Relaxed structures: In0.5625Al0.4375As0.3125P0.6875/In0.625Ga0.375As on In0.5625Al0.4375As0.3125P0.6875(001)

Each layer is strained to the substrate's lattice, and an alloy is one quasirandom cell.

Bulk In0.5625Al0.4375As0.3125P0.6875, strained in its (001) plane (7 Al, 5 As, 9 In and 11 P atoms), relaxed in r2SCAN+rVV10:
32
Lattice="8.1515 0 0 0 8.1515 0 0 0 11.4859" pbc="T T T"
Al 4.026 0.009 0.615
Al 4.069 4.065 0.646
In 0.056 0.055 0.656
Al -0.001 4.019 0.675
P 6.1 4.073 1.919
As 5.997 8.142 2.035
As 2.047 3.977 2.056
As 2.17 0.094 2.183
In 6.028 2.109 3.542
Al 2.117 2.08 3.593
In 6.075 6.032 3.567
In 2.067 6.071 3.608
As 0.093 2.043 4.946
P 8.146 6.107 5.036
P 3.969 2.163 5.063
P 4.07 6.001 5.146
In 4.028 0.027 6.488
In 0.057 4.092 6.55
Al 4.031 4.061 6.502
In 0.053 8.133 6.54
P 5.996 4.06 7.812
P 6.101 0.013 7.924
P 2.174 4.074 8.012
P 2.061 0.006 8.124
Al 2.119 6.081 9.35
In 6.028 6.079 9.342
Al 2.078 2.078 9.376
In 6.078 2.072 9.367
P 0.096 2.158 10.704
As 0.098 6 10.73
P 3.98 2.046 10.822
P 3.963 6.104 10.847

Bulk In0.625Ga0.375As, strained in its (001) plane (In0.625Ga0.375As), relaxed in r2SCAN+rVV10:
{"group": "Pm", "cell": {"a": 8.152, "b": 8.152, "c": 12.177, "beta": 90.0}, "sites": [["As", "1a", 0.2492, 0, 0.6734], ["As", "1a", 0.2638, 0, 0.1775], ["As", "1a", 0.7375, 0, 0.1817], ["As", "1a", 0.7491, 0, 0.6877], ["As", "1b", 0.2496, 0.5, 0.1878], ["As", "1b", 0.2624, 0.5, 0.6824], ["As", "1b", 0.7368, 0.5, 0.6968], ["As", "1b", 0.7503, 0.5, 0.1919], ["As", "2c", 0.5021, 0.2502, 0.4543], ["As", "2c", 0.5112, 0.2375, 0.9352], ["As", "2c", 0.9882, 0.2501, 0.9254], ["As", "2c", 0.999, 0.2368, 0.4449], ["Ga", "1a", 0.5038, 0, 0.5671], ["Ga", "1a", 0.5049, 0, 0.0575], ["Ga", "1a", 0.9951, 0, 0.5663], ["Ga", "1b", 0.5048, 0.5, 0.5681], ["Ga", "2c", 0.7451, 0.2458, 0.8086], ["In", "1a", 0.9969, 0, 0.0574], ["In", "1b", 0.5037, 0.5, 0.0585], ["In", "1b", 0.9946, 0.5, 0.567], ["In", "1b", 0.996, 0.5, 0.0578], ["In", "2c", 0.2541, 0.2453, 0.8082], ["In", "2c", 0.2553, 0.245, 0.3166], ["In", "2c", 0.7456, 0.245, 0.3172]]}

A superlattice of the two layers (11 Al, 33 As, 7 Ga, 30 In and 15 P atoms), relaxed in r2SCAN:
96
Lattice="8.1515 0 0 0 8.1515 0 0 0 35.4942" pbc="T T T"
In 0.04 0.025 0.691
Al 4.063 0.008 0.687
Al 4.109 4.07 0.721
Al 8.126 4.061 0.729
P 6.112 4.088 2.011
As 2.049 3.983 2.075
As 6.014 8.138 2.117
As 2.168 0.095 2.203
Al 2.117 2.084 3.611
In 6.044 2.11 3.603
In 6.081 6.04 3.649
In 2.073 6.072 3.632
As 0.111 2.045 4.982
P 3.965 2.166 5.086
P 0.016 6.108 5.078
P 4.06 6.003 5.187
In 4.026 0.033 6.509
Al 4.031 4.06 6.526
In 0.067 4.092 6.58
In 0.065 8.137 6.57
P 6 4.06 7.824
P 6.103 0.015 7.934
P 2.18 4.073 8.031
P 2.067 0.008 8.145
In 6.033 6.082 9.347
Al 2.081 2.077 9.383
In 6.08 2.072 9.374
Al 2.122 6.081 9.353
P 0.102 2.155 10.698
As 0.105 6 10.726
P 3.979 2.045 10.818
P 3.964 6.104 10.84
Al 4.024 0.007 12.083
In 0.071 0.055 12.133
Al 0.007 4.016 12.143
Al 4.066 4.064 12.113
P 6.1 4.069 13.36
As 2.051 3.975 13.525
As 6 8.142 13.481
As 2.182 0.093 13.661
In 6.024 2.109 14.975
In 6.076 6.027 14.993
Al 2.122 2.083 15.062
In 2.064 6.065 15.076
As 0.077 2.047 16.379
P 3.989 2.155 16.514
P 8.124 6.098 16.473
P 4.09 5.999 16.581
In 4.057 0.014 17.932
Ga 4.05 4.065 17.933
In 0.015 4.087 17.986
In 0.002 8.133 17.957
As 5.989 4.055 19.399
As 6.099 0.01 19.518
As 2.155 4.08 19.464
As 2.037 8.144 19.562
In 6.059 6.069 21.035
In 2.078 2.07 21.112
In 6.069 2.074 21.064
In 2.086 6.079 21.125
As 8.123 2.141 22.63
As 8.111 6.006 22.617
As 4.103 2.032 22.753
As 4.113 6.116 22.755
Ga 4.118 -0.001 24.131
Ga 4.107 4.073 24.114
Ga 8.097 4.077 24.093
In 8.095 8.147 24.103
As 2.023 4.075 25.389
As 2.131 -0.001 25.5
As 6.103 4.074 25.572
As 6.006 0 25.684
In 2.068 2.076 27.029
Ga 6.072 2.071 27.031
In 2.068 6.074 27.026
Ga 6.071 6.079 27.027
As 8.048 2.035 28.447
As 8.049 6.115 28.441
As 4.17 2.139 28.566
As 4.168 6.012 28.558
Ga 4.128 4.081 30.041
In 8.11 4.078 30.04
In 8.108 8.148 30.049
In 4.111 8.147 30.056
As 2.147 4.077 31.461
As 6.011 4.09 31.569
As 2.032 8.151 31.608
As 6.113 8.137 31.687
In 2.082 2.09 33.145
In 2.073 6.062 33.147
In 6.076 2.074 33.19
In 6.082 6.077 33.24
As 0.012 2.166 34.71
As 4.071 2.048 34.83
As 0.032 5.997 34.755
As 4.044 6.105 34.852
